Relaxed structures from a DFT study of a regular O atom near the interface of amorphous Al2O3 on bixbyite In2O3(001)

They can include metastable forms and reference structures, such as a clean host or a free molecule. Learned potentials proposed many of the starting structures, and made any amorphous part.

A reaction's end (Al44HIn48O138, charge +1), relaxed in r2SCAN:
231
Lattice="10.1571 0 0 0 10.1571 0 0 0 26.5713" pbc="T T T"
O 6.453 3.928 0.194
O 1.898 4.495 0.167
O 3.969 9.342 0.336
O 1.107 1.386 0.407
In 2.648 7.68 0.939
H 0.481 1.677 1.13
In 0.059 4.939 1.061
In 7.546 7.682 1.148
In 0.111 9.616 1.125
In 7.818 2.661 1.192
In 2.746 2.828 1.167
In 5.294 5.378 1.211
In 5.268 0.518 1.34
O 9.301 1.207 2.106
O 1.165 6.402 2.136
O 4.18 3.989 2.239
O 6.304 9.047 2.168
O 3.976 6.735 2.315
O 1.712 9.103 2.397
O 3.63 1.316 2.515
O 8.735 4.107 2.51
O 6.742 6.272 2.518
O 9.02 8.574 2.516
O 1.345 3.599 2.626
O 6.482 1.691 2.68
In 2.623 5.199 3.329
In 7.809 0.08 3.381
In 9.969 2.679 3.727
In 0.475 7.704 3.694
In 5.491 7.706 3.686
In 4.886 2.656 3.793
In 2.637 0.131 3.984
In 7.768 5.201 4.077
O 3.978 8.697 4.744
O 1.339 1.688 4.834
O 6.422 3.655 4.84
O 9.085 6.779 4.824
O 8.734 1.252 4.882
O 3.634 4.115 4.913
O 1.716 6.323 4.892
O 6.764 9.155 4.876
O 6.303 6.413 5.246
O 1.233 9.092 5.204
O 4.07 1.303 5.27
O 9.19 4.014 5.285
In 0.144 0.479 6.244
In 2.672 2.684 6.249
In 2.661 7.762 6.231
In 7.737 7.757 6.238
In 5.21 9.948 6.222
In 7.758 2.68 6.255
In 5.205 4.881 6.261
In 0.137 5.566 6.258
O 6.315 1.35 7.186
O 1.259 4.034 7.22
O 4.088 6.43 7.205
O 9.171 9.104 7.183
O 3.626 9.197 7.545
O 1.704 1.266 7.589
O 6.789 4.12 7.573
O 8.719 6.351 7.572
O 6.396 8.74 7.637
O 9.106 1.716 7.654
O 4.013 3.65 7.68
O 1.325 6.808 7.656
In 7.739 0.157 8.418
In 2.676 5.238 8.453
In 0.487 2.697 8.782
In 5.565 2.704 8.796
In 4.852 7.789 8.769
In 9.944 7.784 8.78
In 2.674 0.166 9.119
In 7.758 5.248 9.115
O 6.413 6.833 9.85
O 6.79 1.288 9.947
O 4.006 1.74 9.939
O 9.113 3.673 9.879
O 1.325 8.763 9.894
O 8.719 9.217 9.946
O 1.705 4.13 9.997
O 3.628 6.386 9.976
O 6.36 4.072 10.322
O 9.19 6.441 10.345
O 4.086 9.159 10.322
O 1.249 1.369 10.364
In 5.19 0.543 11.335
In 7.79 2.725 11.289
In 0.141 4.894 11.318
In 5.252 5.625 11.3
In 2.678 7.832 11.311
In 7.726 7.803 11.295
In 0.115 10.006 11.315
In 2.672 2.693 11.359
O 4.13 4.056 12.179
O 6.281 9.149 12.237
O 1.235 6.448 12.35
O 9.186 1.391 12.383
O 6.421 1.833 12.628
O 6.807 6.382 12.624
O 8.763 4.137 12.662
O 4.029 6.901 12.696
O 9.095 8.78 12.657
O 1.683 9.211 12.667
O 1.369 3.671 12.777
O 3.622 1.334 12.855
In 7.677 0.158 13.426
In 2.735 5.296 13.399
In 4.933 2.787 13.838
In 0.41 7.761 13.814
In 9.992 2.759 13.939
In 5.508 7.781 13.94
In 7.895 5.345 14.171
In 2.55 0.105 14.281
O 3.905 4.349 14.835
O 8.94 7.009 14.91
O 6.976 9.001 14.88
O 4.153 9.101 15.015
O 1.077 1.461 15.11
O 6.737 3.618 15.061
O 8.69 1.159 15.197
O 5.808 1.308 15.18
O 2.124 6.33 15.248
O 6.131 6.206 15.276
O 9.373 4.196 15.383
O 1.113 8.951 15.447
Al 7.269 2.051 15.771
Al 7.993 8.111 15.938
Al 4.772 0.228 16.065
Al 10.14 0.217 16.104
Al 6.006 4.763 16.225
O 3.352 1.242 16.319
Al 3.105 5.006 16.296
O 1.657 3.942 16.457
Al 1.73 7.386 16.658
Al 1.911 2.15 16.762
Al 0.1 4.825 16.76
O 9.127 9.094 16.921
O 4.646 4.126 17.16
O 0.197 6.553 17.255
O 7.038 7.661 17.349
O 7.466 4.908 17.363
O 0.609 1.135 17.55
O 7.345 2.127 17.536
O 5.649 10.015 17.516
O 3.051 6.277 17.594
O 1.451 8.595 17.995
Al 9.853 8.138 18.327
Al 8.032 3.535 18.403
O 9.803 4.007 18.384
Al 7.45 6.333 18.376
O 2.422 2.833 18.537
Al 5.873 8.468 18.461
Al 4.147 3.244 18.586
Al 6.556 0.895 18.683
O 4.2 8.241 18.951
O 5.937 6.507 19.235
Al 0.74 0.725 19.278
Al 3.822 6.429 19.286
Al 2.59 8.773 19.302
O 5.024 1.855 19.367
O 8.766 6.974 19.413
Al 1.098 3.607 19.48
O 6.84 9.454 19.556
O 9.747 9.523 19.627
O 6.925 3.952 19.698
O 4.202 4.588 19.716
O 2.441 0.301 19.77
O 7.74 1.485 20.006
O 2.208 7.264 20.116
O 0.288 2.189 20.216
Al 5.895 5.289 20.599
Al 8.229 9.875 20.64
Al 3.954 1.013 20.739
O 1.823 4.719 20.667
Al 6.505 2.587 20.871
O 4.382 6.34 21.212
Al 8.497 6.83 21.212
Al 1.562 6.334 21.443
Al 3.617 4.213 21.503
Al 9.299 2.289 21.615
O 3.111 2.407 21.553
O 5.599 1.199 21.669
O 7.252 5.728 21.694
O 3.739 9.47 21.729
O 5.441 3.927 21.779
O 7.855 8.409 21.776
O 10.002 6.189 21.932
O 9.135 0.554 22.037
O 7.772 2.981 22.082
Al 4.017 7.726 22.209
O 0.202 3.385 22.596
O 2.369 7.321 22.763
O 1.466 0.915 22.928
Al 1.883 2.778 22.922
Al 6.904 4.239 23.06
O 2.797 4.423 23.107
Al 2.922 10.138 23.133
Al 9.941 4.998 23.334
Al 6.933 8.302 23.328
Al 10.129 0.061 23.403
Al 5.835 1.189 23.391
O 5.213 7.761 23.532
O 0.131 8.556 23.95
O 4.235 0.799 23.998
O 6.934 10.015 23.98
O 8.415 4.708 24.098
O 6.174 2.717 24.159
O 6.092 5.373 24.165
O 7.952 7.378 24.4
O 0.881 5.836 24.48
Al 1.76 7.646 24.491
O 2.546 9.335 24.635
O 1.676 2.913 24.718
O 9.452 1.022 24.799
Al 4.84 6.351 24.916
Al 2.394 4.741 25.012
Al 7.496 5.807 25.217
Al 7.896 0.319 25.417
O 3.149 6.795 25.375
Al 9.443 7.747 25.376
Al 3.64 0.241 25.582
Al 0.289 2.308 25.577
Al 5.3 3.198 25.606
O 4.173 4.566 25.551
O 6.053 6.713 26.284
O 0.883 8.031 26.301
O 8.59 9.098 26.322
O 4.179 1.862 26.352
O 9.4 3.307 26.504
O 8.788 6.33 26.511
O 6.894 1.123 26.555

A reaction's end (Al44HIn48O138, charge +1), relaxed in r2SCAN:
231
Lattice="10.1571 0 0 0 10.1571 0 0 0 26.5713" pbc="T T T"
O 6.984 1.158 0.009
O 9.631 3.037 0.139
O 6.556 4.084 0.059
O 1.93 4.531 0.19
O 3.889 9.413 0.321
In 2.678 7.7 0.906
In 0.283 9.695 1.009
In 0.095 4.949 1.056
In 7.588 7.736 1.138
In 2.738 2.822 1.173
In 7.741 2.769 1.152
In 5.278 5.432 1.174
In 5.268 0.532 1.254
H 9.881 1.983 1.347
O 9.63 1.297 2.031
O 1.168 6.425 2.14
O 4.225 4.011 2.217
O 6.296 9.075 2.152
O 3.982 6.762 2.315
O 1.754 9.106 2.402
O 3.666 1.335 2.527
O 8.743 4.101 2.491
O 6.763 6.308 2.491
O 9.065 8.741 2.47
O 6.539 1.709 2.636
O 1.384 3.635 2.644
In 2.652 5.239 3.323
In 7.772 0.076 3.382
In 5.492 7.722 3.671
In 0.48 7.759 3.66
In 4.902 2.671 3.772
In 10.031 2.748 3.775
In 2.663 0.146 3.975
In 7.771 5.23 4.054
O 3.992 8.711 4.748
O 8.762 1.278 4.796
O 1.367 1.709 4.849
O 6.44 3.668 4.816
O 9.088 6.818 4.785
O 3.653 4.134 4.902
O 1.721 6.354 4.882
O 6.761 9.165 4.878
O 6.31 6.426 5.229
O 1.248 9.117 5.197
O 4.095 1.323 5.269
O 9.192 4.054 5.279
In 0.162 0.491 6.232
In 7.762 2.694 6.233
In 0.154 5.603 6.244
In 2.668 7.779 6.225
In 7.743 7.769 6.232
In 5.21 9.959 6.229
In 2.697 2.7 6.253
In 5.214 4.897 6.253
O 6.334 1.363 7.172
O 1.269 4.055 7.204
O 4.097 6.444 7.2
O 9.177 9.122 7.169
O 3.63 9.21 7.547
O 1.715 1.282 7.59
O 9.117 1.733 7.611
O 6.8 4.132 7.557
O 8.728 6.366 7.556
O 6.404 8.752 7.633
O 4.027 3.667 7.678
O 1.333 6.829 7.653
In 7.75 0.171 8.409
In 2.682 5.253 8.45
In 0.496 2.712 8.77
In 5.576 2.714 8.793
In 4.859 7.8 8.771
In 9.95 7.799 8.778
In 2.677 0.178 9.123
In 7.767 5.258 9.106
O 6.42 6.84 9.845
O 6.799 1.298 9.938
O 4.014 1.75 9.936
O 9.117 3.676 9.868
O 1.33 8.772 9.895
O 8.726 9.228 9.938
O 1.711 4.14 9.988
O 3.635 6.396 9.973
O 6.369 4.081 10.312
O 9.195 6.447 10.334
O 4.09 9.168 10.322
O 1.249 1.381 10.36
In 5.194 0.552 11.335
In 7.795 2.733 11.289
In 0.145 4.899 11.316
In 5.257 5.63 11.3
In 2.682 7.84 11.314
In 7.73 7.81 11.294
In 0.121 10.015 11.318
In 2.678 2.701 11.358
O 4.136 4.062 12.18
O 6.286 9.156 12.235
O 1.238 6.453 12.347
O 9.187 1.396 12.385
O 6.423 1.84 12.625
O 6.81 6.387 12.622
O 8.764 4.144 12.657
O 4.033 6.904 12.695
O 9.099 8.785 12.653
O 1.686 9.217 12.668
O 1.369 3.676 12.772
O 3.624 1.338 12.854
In 7.678 0.163 13.432
In 2.737 5.3 13.402
In 4.935 2.786 13.846
In 0.411 7.763 13.816
In 9.995 2.762 13.942
In 5.511 7.781 13.943
In 7.892 5.344 14.175
In 2.552 0.107 14.288
O 3.896 4.342 14.838
O 8.938 7.011 14.907
O 6.978 8.998 14.881
O 4.156 9.099 15.015
O 1.075 1.462 15.112
O 6.737 3.612 15.072
O 8.688 1.158 15.203
O 5.809 1.301 15.183
O 2.12 6.327 15.249
O 6.128 6.197 15.276
O 9.372 4.2 15.38
O 1.112 8.951 15.447
Al 7.266 2.044 15.787
Al 7.995 8.11 15.943
Al 4.773 0.221 16.072
Al 10.14 0.215 16.109
Al 6.006 4.758 16.237
O 3.35 1.234 16.315
Al 3.101 4.999 16.303
O 1.651 3.938 16.463
Al 1.724 7.378 16.665
Al 1.912 2.146 16.77
Al 0.092 4.819 16.766
O 9.127 9.093 16.925
O 4.643 4.115 17.165
O 0.189 6.548 17.258
O 7.463 4.904 17.375
O 7.039 7.657 17.351
O 5.644 10.009 17.527
O 0.61 1.128 17.555
O 7.338 2.117 17.554
O 3.046 6.273 17.597
O 1.444 8.593 17.997
Al 9.847 8.137 18.337
Al 8.021 3.53 18.419
O 9.793 3.998 18.384
Al 7.456 6.333 18.383
O 2.422 2.824 18.538
Al 5.869 8.455 18.472
Al 4.147 3.237 18.6
Al 6.542 0.887 18.707
O 4.192 8.238 18.957
O 5.943 6.509 19.24
Al 0.73 0.718 19.286
Al 3.808 6.428 19.297
Al 2.582 8.77 19.305
O 5.013 1.845 19.396
O 8.766 6.975 19.426
Al 1.091 3.597 19.478
O 6.831 9.44 19.571
O 9.733 9.52 19.632
O 6.912 3.938 19.712
O 4.201 4.592 19.717
O 2.428 0.293 19.79
O 7.71 1.469 20.038
O 2.197 7.263 20.119
O 0.272 2.183 20.212
O 1.813 4.723 20.643
Al 5.899 5.29 20.606
Al 8.217 9.87 20.659
Al 3.934 1.019 20.773
Al 6.488 2.574 20.912
O 4.38 6.353 21.206
Al 8.493 6.831 21.23
Al 1.548 6.319 21.443
O 3.092 2.436 21.545
Al 3.618 4.234 21.498
Al 9.295 2.29 21.626
O 5.554 1.21 21.738
O 7.252 5.723 21.708
O 5.435 3.934 21.789
O 7.848 8.409 21.804
O 3.732 9.491 21.776
O 9.991 6.178 21.948
O 9.139 0.552 22.04
O 7.775 2.992 22.089
Al 3.995 7.733 22.212
O 0.2 3.402 22.575
O 2.352 7.304 22.749
Al 1.884 2.82 22.913
O 1.463 0.947 22.965
Al 6.902 4.235 23.072
O 2.794 4.482 23.084
Al 2.919 -0.001 23.185
Al 10.138 0.047 23.394
Al 9.923 4.986 23.357
Al 6.926 8.295 23.36
Al 5.718 1.171 23.48
O 5.202 7.754 23.529
O 0.099 8.539 23.935
O 6.88 10.011 24.024
O 4.091 0.912 24.124
O 6.164 2.714 24.166
O 8.411 4.668 24.154
O 6.08 5.37 24.166
O 7.934 7.34 24.427
O 0.841 5.863 24.5
Al 1.741 7.646 24.462
O 2.509 9.287 24.612
O 1.671 3.032 24.691
O 9.476 1.008 24.792
Al 4.84 6.393 24.889
Al 2.395 4.801 25.019
Al 7.46 5.756 25.271
O 3.128 6.781 25.348
Al 7.921 0.323 25.405
Al 9.444 7.712 25.365
Al 0.474 2.15 25.584
Al 5.299 3.262 25.584
O 4.178 4.616 25.573
Al 3.235 0.411 25.73
O 6.033 6.77 26.279
O 0.883 8.005 26.297
O 8.622 9.1 26.307
O 4.264 1.972 26.434
O 1.609 1.072 26.528
O 8.789 6.297 26.542

A reaction's end (Al44HIn48O138, charge +1), relaxed in r2SCAN:
231
Lattice="10.1571 0 0 0 10.1571 0 0 0 26.5713" pbc="T T T"
O 9.595 3.191 0.011
O 6.561 4.002 0.132
O 1.975 4.663 0.216
O 3.727 9.434 0.463
In 2.617 7.436 0.779
In 0.166 9.809 1.008
In 7.881 2.662 1.147
In 0.075 4.945 1.052
In 7.602 7.716 1.138
In 2.715 2.852 1.169
In 5.332 5.385 1.197
In 5.266 0.547 1.271
H 2.625 9.623 1.679
O 9.308 1.213 2.095
O 6.324 9.079 2.12
O 4.201 4.015 2.233
O 1.167 6.464 2.156
O 3.974 6.752 2.278
O 1.861 9.331 2.271
O 8.746 4.132 2.487
O 6.765 6.316 2.507
O 9.136 8.644 2.458
O 3.639 1.342 2.553
O 6.493 1.717 2.639
O 1.365 3.644 2.625
In 7.829 0.11 3.336
In 2.657 5.228 3.332
In 5.5 7.745 3.649
In 9.981 2.681 3.678
In 0.434 7.7 3.701
In 4.913 2.677 3.77
In 2.683 0.215 4.077
In 7.766 5.208 4.058
O 3.991 8.725 4.739
O 6.434 3.674 4.835
O 9.068 6.786 4.819
O 6.782 9.177 4.843
O 8.746 1.273 4.863
O 1.346 1.736 4.851
O 3.649 4.139 4.913
O 1.712 6.343 4.886
O 1.23 9.116 5.119
O 6.294 6.438 5.224
O 4.105 1.35 5.307
O 9.205 4.027 5.258
In 0.14 0.504 6.228
In 7.775 2.699 6.242
In 2.67 7.774 6.215
In 7.732 7.772 6.226
In 5.237 9.964 6.22
In 2.683 2.726 6.264
In 5.217 4.904 6.258
In 0.134 5.572 6.257
O 6.338 1.365 7.183
O 1.262 4.056 7.23
O 4.091 6.449 7.2
O 9.184 9.119 7.162
O 3.629 9.213 7.527
O 1.71 1.277 7.578
O 9.116 1.734 7.646
O 6.8 4.135 7.564
O 8.72 6.368 7.564
O 1.328 6.832 7.638
O 6.406 8.755 7.628
O 4.024 3.679 7.687
In 7.753 0.176 8.415
In 2.678 5.261 8.457
In 0.493 2.708 8.786
In 5.575 2.717 8.793
In 4.857 7.804 8.765
In 9.948 7.799 8.774
In 2.678 0.178 9.112
In 7.764 5.261 9.113
O 6.416 6.846 9.844
O 6.796 1.3 9.945
O 4.012 1.752 9.933
O 9.116 3.684 9.878
O 1.331 8.774 9.889
O 8.726 9.228 9.937
O 1.711 4.143 9.997
O 3.633 6.403 9.974
O 6.366 4.084 10.317
O 9.195 6.452 10.338
O 4.09 9.172 10.312
O 1.254 1.38 10.36
In 5.193 0.554 11.333
In 7.793 2.736 11.292
In 0.144 4.904 11.321
In 5.256 5.634 11.3
In 2.682 7.845 11.312
In 7.728 7.813 11.294
In 0.121 10.016 11.316
In 2.679 2.703 11.36
O 4.136 4.065 12.18
O 6.284 9.159 12.234
O 1.24 6.457 12.347
O 9.188 1.399 12.383
O 6.423 1.842 12.627
O 6.81 6.39 12.622
O 8.763 4.146 12.662
O 4.032 6.908 12.694
O 9.099 8.788 12.652
O 1.686 9.222 12.665
O 1.369 3.678 12.775
O 3.625 1.34 12.853
In 7.677 0.166 13.43
In 2.738 5.303 13.402
In 4.936 2.788 13.846
In 0.41 7.766 13.814
In 9.994 2.765 13.943
In 5.51 7.783 13.943
In 7.892 5.346 14.177
In 2.552 0.111 14.286
O 3.898 4.345 14.837
O 8.938 7.014 14.906
O 6.978 9.001 14.879
O 4.155 9.101 15.014
O 1.075 1.466 15.113
O 6.738 3.614 15.073
O 8.689 1.161 15.202
O 5.809 1.304 15.183
O 2.121 6.329 15.246
O 6.126 6.197 15.275
O 9.374 4.202 15.382
O 1.112 8.955 15.442
Al 7.267 2.045 15.787
Al 7.996 8.115 15.94
Al 4.773 0.223 16.07
Al 10.141 0.218 16.108
Al 6.006 4.759 16.237
O 3.35 1.236 16.315
Al 3.103 5.001 16.302
O 1.653 3.94 16.465
Al 1.728 7.381 16.661
Al 1.913 2.148 16.771
Al 0.095 4.822 16.767
O 9.128 9.095 16.922
O 4.643 4.113 17.165
O 0.194 6.551 17.256
O 7.039 7.659 17.346
O 7.464 4.904 17.373
O 5.646 10.012 17.524
O 0.61 1.132 17.555
O 7.34 2.118 17.554
O 3.054 6.278 17.591
O 1.447 8.6 17.988
Al 9.85 8.14 18.332
Al 8.023 3.532 18.418
O 9.796 4.002 18.385
Al 7.456 6.336 18.379
O 2.423 2.824 18.539
Al 5.871 8.459 18.467
Al 4.149 3.236 18.601
Al 6.542 0.888 18.707
O 4.196 8.243 18.956
O 5.939 6.506 19.231
Al 0.732 0.721 19.287
Al 3.817 6.431 19.291
Al 2.584 8.773 19.296
O 5.011 1.842 19.397
O 8.767 6.977 19.418
Al 1.093 3.599 19.479
O 6.834 9.44 19.567
O 9.737 9.522 19.63
O 6.911 3.935 19.709
O 4.202 4.59 19.718
O 2.428 0.292 19.795
O 7.708 1.466 20.039
O 2.196 7.26 20.099
O 0.274 2.187 20.214
O 1.817 4.721 20.647
Al 5.9 5.288 20.603
Al 8.222 9.873 20.656
Al 3.933 1.019 20.779
Al 6.491 2.573 20.912
O 4.381 6.357 21.2
Al 8.495 6.832 21.221
Al 1.546 6.325 21.422
Al 3.62 4.23 21.5
Al 9.308 2.295 21.633
O 3.091 2.433 21.557
O 5.55 1.216 21.742
O 7.253 5.728 21.696
O 5.439 3.934 21.789
O 7.854 8.411 21.794
O 3.736 9.496 21.788
O 9.994 6.179 21.935
O 9.152 0.556 22.04
O 7.783 2.991 22.086
Al 4.001 7.734 22.211
O 0.216 3.397 22.592
O 2.349 7.311 22.726
Al 1.899 2.818 22.942
O 1.474 0.953 23.002
Al 6.91 4.226 23.073
O 2.81 4.476 23.093
Al 2.93 10.154 23.204
Al 6.924 8.294 23.344
Al 10.136 0.065 23.407
Al 9.937 4.992 23.35
Al 5.71 1.176 23.484
O 5.205 7.742 23.527
O 0.103 8.553 23.931
O 6.874 10.009 23.997
O 8.421 4.684 24.128
O 4.095 0.902 24.156
O 6.163 2.714 24.171
O 6.105 5.37 24.16
O 7.942 7.36 24.417
Al 1.725 7.646 24.423
O 0.857 5.874 24.483
O 2.526 9.269 24.626
O 1.688 3.046 24.728
O 9.46 1.017 24.804
Al 4.862 6.357 24.888
Al 2.414 4.798 25.011
Al 7.489 5.774 25.247
O 3.137 6.764 25.301
Al 7.89 0.328 25.388
Al 9.443 7.738 25.369
Al 0.438 2.192 25.6
Al 5.327 3.222 25.629
O 4.205 4.595 25.569
Al 3.191 0.41 25.76
O 6.042 6.743 26.281
O 0.869 8.031 26.299
O 8.599 9.114 26.302
O 1.565 1.1 26.542
O 6.916 1.154 26.534
O 4.222 1.954 26.456
O 8.796 6.316 26.525

A reaction's end (Al44HIn48O138, charge +1), relaxed in r2SCAN:
231
Lattice="10.1571 0 0 0 10.1571 0 0 0 26.5713" pbc="T T T"
O 1.725 1.076 0.041
O 9.615 3.168 0.041
O 6.638 4.072 0.067
O 1.937 4.604 0.177
O 3.902 9.419 0.323
H 1.909 0.667 0.917
In 2.624 7.743 0.928
In 2.833 2.97 1.135
In 0.089 4.954 1.071
In 7.51 7.673 1.131
In 10.124 9.599 1.12
In 7.88 2.669 1.151
In 5.283 5.412 1.152
In 5.275 0.553 1.278
O 9.287 1.155 2.077
O 6.281 9.072 2.142
O 1.169 6.458 2.153
O 4.253 4.046 2.26
O 3.961 6.778 2.282
O 1.666 9.239 2.312
O 3.607 1.364 2.479
O 8.754 4.111 2.491
O 6.718 6.272 2.506
O 8.968 8.537 2.533
O 6.482 1.729 2.635
O 1.391 3.641 2.609
In 2.644 5.253 3.337
In 7.778 0.102 3.365
In 9.996 2.673 3.667
In 0.452 7.729 3.697
In 5.482 7.724 3.666
In 4.9 2.668 3.781
In 2.637 0.168 3.961
In 7.767 5.206 4.056
O 3.962 8.718 4.719
O 8.739 1.27 4.85
O 1.342 1.71 4.821
O 6.429 3.667 4.834
O 9.078 6.782 4.823
O 3.639 4.133 4.905
O 1.712 6.349 4.893
O 6.751 9.169 4.863
O 6.298 6.428 5.229
O 1.23 9.115 5.166
O 4.073 1.32 5.25
O 9.206 4.018 5.25
In 0.14 0.497 6.223
In 2.673 2.703 6.237
In 7.772 2.695 6.236
In 0.132 5.57 6.249
In 2.657 7.781 6.221
In 7.73 7.766 6.227
In 5.207 9.963 6.211
In 5.21 4.895 6.254
O 6.322 1.362 7.17
O 1.26 4.046 7.215
O 4.087 6.444 7.196
O 9.172 9.116 7.164
O 3.625 9.211 7.532
O 1.706 1.276 7.573
O 9.109 1.728 7.638
O 6.795 4.129 7.562
O 8.716 6.362 7.566
O 1.323 6.822 7.646
O 6.394 8.752 7.626
O 4.016 3.662 7.671
In 7.741 0.168 8.405
In 2.675 5.25 8.446
In 0.489 2.705 8.775
In 5.569 2.711 8.785
In 4.853 7.798 8.762
In 9.942 7.793 8.771
In 2.672 0.176 9.111
In 7.76 5.255 9.11
O 6.412 6.84 9.844
O 6.791 1.295 9.938
O 4.008 1.747 9.932
O 9.114 3.677 9.875
O 1.325 8.77 9.888
O 8.718 9.225 9.935
O 1.707 4.137 9.991
O 3.629 6.393 9.97
O 6.362 4.077 10.315
O 9.191 6.447 10.339
O 4.085 9.166 10.312
O 1.249 1.376 10.355
In 5.191 0.548 11.328
In 7.791 2.729 11.287
In 0.142 4.898 11.316
In 5.253 5.629 11.296
In 2.678 7.838 11.307
In 7.725 7.808 11.29
In 0.115 10.011 11.31
In 2.675 2.699 11.354
O 4.132 4.06 12.178
O 6.28 9.154 12.234
O 1.236 6.451 12.347
O 9.186 1.393 12.382
O 6.422 1.835 12.625
O 6.807 6.385 12.622
O 8.763 4.139 12.661
O 4.029 6.904 12.693
O 9.095 8.783 12.65
O 1.682 9.216 12.664
O 1.368 3.672 12.773
O 3.622 1.335 12.852
In 7.676 0.159 13.426
In 2.736 5.298 13.398
In 4.935 2.784 13.84
In 0.407 7.764 13.81
In 9.994 2.759 13.941
In 5.509 7.779 13.94
In 7.894 5.343 14.173
In 2.55 0.104 14.282
O 3.897 4.339 14.834
O 8.94 7.01 14.909
O 6.977 8.997 14.88
O 4.153 9.098 15.015
O 1.078 1.46 15.116
O 6.74 3.611 15.067
O 8.69 1.155 15.201
O 5.807 1.302 15.183
O 2.123 6.324 15.248
O 6.128 6.196 15.275
O 9.377 4.197 15.384
O 1.11 8.948 15.444
Al 7.268 2.042 15.78
Al 7.995 8.11 15.941
Al 4.772 0.22 16.071
Al 10.141 0.215 16.11
Al 6.011 4.755 16.233
O 3.352 1.233 16.328
Al 3.104 4.998 16.298
O 1.657 3.936 16.466
Al 1.726 7.38 16.658
Al 1.912 2.144 16.772
Al 0.099 4.818 16.767
O 9.128 9.092 16.927
O 4.647 4.114 17.162
O 0.195 6.548 17.259
O 7.041 7.652 17.349
O 7.471 4.899 17.369
O 7.344 2.115 17.546
O 5.649 10.003 17.523
O 0.609 1.13 17.559
O 3.05 6.27 17.593
O 1.449 8.596 17.991
Al 9.853 8.137 18.335
Al 8.032 3.525 18.412
O 9.804 3.999 18.393
Al 7.459 6.328 18.379
O 2.424 2.824 18.546
Al 5.874 8.452 18.469
Al 4.151 3.233 18.594
Al 6.552 0.88 18.697
O 4.199 8.231 18.959
O 5.944 6.502 19.238
Al 0.739 0.721 19.291
Al 3.813 6.42 19.288
Al 2.589 8.768 19.297
O 5.019 1.84 19.382
O 8.77 6.97 19.42
Al 1.102 3.599 19.491
O 6.84 9.434 19.568
O 9.746 9.52 19.64
O 6.919 3.937 19.701
O 4.203 4.583 19.717
O 2.438 0.291 19.789
O 7.724 1.462 20.02
O 2.196 7.254 20.1
O 0.287 2.185 20.231
Al 5.898 5.278 20.595
O 1.827 4.713 20.68
Al 8.226 9.872 20.659
Al 3.953 1.018 20.761
Al 6.515 2.572 20.894
O 4.375 6.33 21.211
Al 8.493 6.823 21.22
Al 1.542 6.33 21.428
Al 3.626 4.226 21.514
O 3.111 2.421 21.566
O 5.586 1.2 21.709
Al 9.334 2.289 21.656
O 7.243 5.727 21.703
O 5.449 3.921 21.78
O 7.865 8.403 21.794
O 3.753 9.473 21.754
O 9.989 6.162 21.935
O 9.142 0.554 22.065
O 7.805 3.002 22.065
Al 4.007 7.719 22.205
O 0.237 3.379 22.635
O 2.35 7.312 22.732
O 1.475 0.92 22.956
Al 1.923 2.787 22.963
Al 6.913 4.236 23.052
O 2.838 4.439 23.14
Al 2.931 10.13 23.157
Al 6.948 8.27 23.349
Al 10.151 0.034 23.412
Al 5.769 1.165 23.444
Al 9.929 4.983 23.356
O 5.218 7.743 23.52
O 0.103 8.522 23.934
O 6.912 9.996 23.995
O 4.144 0.874 24.069
O 6.197 2.702 24.142
O 8.412 4.656 24.127
O 6.071 5.334 24.177
O 7.938 7.295 24.408
O 0.85 5.856 24.488
Al 1.742 7.644 24.455
O 2.532 9.293 24.613
O 1.745 2.931 24.758
O 9.524 0.962 24.862
Al 4.862 6.401 24.883
Al 2.439 4.821 25.022
Al 7.471 5.695 25.289
O 3.136 6.753 25.297
Al 7.909 0.307 25.401
Al 9.434 7.674 25.359
Al 0.443 2.187 25.631
Al 5.386 3.26 25.59
Al 3.385 0.396 25.662
O 4.217 4.594 25.657
O 6.036 6.765 26.269
O 0.852 8.031 26.305
O 8.543 9.047 26.293
O 4.296 1.967 26.399
O 6.953 1.16 26.538
O 8.787 6.287 26.537
